Relaxed crystal structures

CePtAl4 (Cmcm), relaxed in r2SCAN:
{"group": "Cmcm", "cell": {"a": 4.251, "b": 15.924, "c": 6.73}, "sites": [["Ce", "4c", 0, 0.3853, 0.25], ["Pt", "4c", 0, 0.7229, 0.25], ["Al", "4a", 0, 0, 0], ["Al", "4c", 0, 0.5712, 0.25], ["Al", "8f", 0, 0.1863, 0.0521]]}

CeCrB4 (Cmmm), relaxed in r2SCAN:
{"group": "Cmmm", "cell": {"a": 7.343, "b": 9.458, "c": 3.545}, "sites": [["Ce", "4i", 0, 0.3027, 0], ["Cr", "4g", 0.1687, 0, 0], ["B", "4h", 0.3709, 0, 0.5], ["B", "4j", 0, 0.0904, 0.5], ["B", "8q", 0.2211, 0.1556, 0.5]]}

CeVB4 (Cmmm), relaxed in r2SCAN:
{"group": "Cmmm", "cell": {"a": 7.391, "b": 9.488, "c": 3.589}, "sites": [["Ce", "4i", 0, 0.3018, 0], ["V", "4g", 0.1656, 0, 0], ["B", "4h", 0.3712, 0, 0.5], ["B", "4j", 0, 0.0912, 0.5], ["B", "8q", 0.2223, 0.156, 0.5]]}

CeScPt4 (F-43m), relaxed in r2SCAN:
{"group": "F-43m", "cell": {"a": 7.62}, "sites": [["Ce", "4a", 0, 0, 0], ["Sc", "4c", 0.25, 0.25, 0.25], ["Pt", "16e", 0.6244, 0.6244, 0.6244]]}

CeYPt4 (F-43m), relaxed in r2SCAN:
{"group": "F-43m", "cell": {"a": 7.705}, "sites": [["Ce", "4a", 0, 0, 0], ["Y", "4c", 0.25, 0.25, 0.25], ["Pt", "16e", 0.6247, 0.6247, 0.6247]]}

CeRuB4 (Cmmm), relaxed in r2SCAN:
{"group": "Cmmm", "cell": {"a": 7.379, "b": 9.456, "c": 3.616}, "sites": [["Ce", "4i", 0, 0.2998, 0], ["Ru", "4g", 0.1866, 0, 0], ["B", "4h", 0.3739, 0, 0.5], ["B", "4j", 0, 0.0902, 0.5], ["B", "8q", 0.2207, 0.1569, 0.5]]}

CeTiB4 (Cmmm), relaxed in r2SCAN:
{"group": "Cmmm", "cell": {"a": 7.502, "b": 9.587, "c": 3.653}, "sites": [["Ce", "4i", 0, 0.3023, 0], ["Ti", "4g", 0.1716, 0, 0], ["B", "4h", 0.3752, 0, 0.5], ["B", "4j", 0, 0.0914, 0.5], ["B", "8q", 0.2227, 0.1578, 0.5]]}

CeMoB4 (Cmmm), relaxed in r2SCAN:
{"group": "Cmmm", "cell": {"a": 7.432, "b": 9.528, "c": 3.706}, "sites": [["Ce", "4i", 0, 0.3016, 0], ["Mo", "4g", 0.1702, 0, 0], ["B", "4h", 0.3739, 0, 0.5], ["B", "4j", 0, 0.0914, 0.5], ["B", "8q", 0.2224, 0.1573, 0.5]]}

CeVB4 (P6/mmm), relaxed in r2SCAN:
{"group": "P6/mmm", "cell": {"a": 3.048, "c": 7.338}, "sites": [["Ce", "1a", 0, 0, 0], ["V", "1b", 0, 0, 0.5], ["B", "4h", "1/3", "2/3", 0.2947]]}

CeVB4 (P6/mmm), relaxed in r2SCAN:
{"group": "P6/mmm", "cell": {"a": 3.061, "c": 14.564}, "sites": [["Ce", "2e", 0, 0, 0.1456], ["V", "2e", 0, 0, 0.399], ["B", "2c", "1/3", "2/3", 0], ["B", "4h", "1/3", "2/3", 0.295], ["B", "2d", "1/3", "2/3", 0.5]]}

CeTiB4 (P6/mmm), relaxed in r2SCAN:
{"group": "P6/mmm", "cell": {"a": 3.087, "c": 7.51}, "sites": [["Ce", "1a", 0, 0, 0], ["Ti", "1b", 0, 0, 0.5], ["B", "4h", "1/3", "2/3", 0.2894]]}
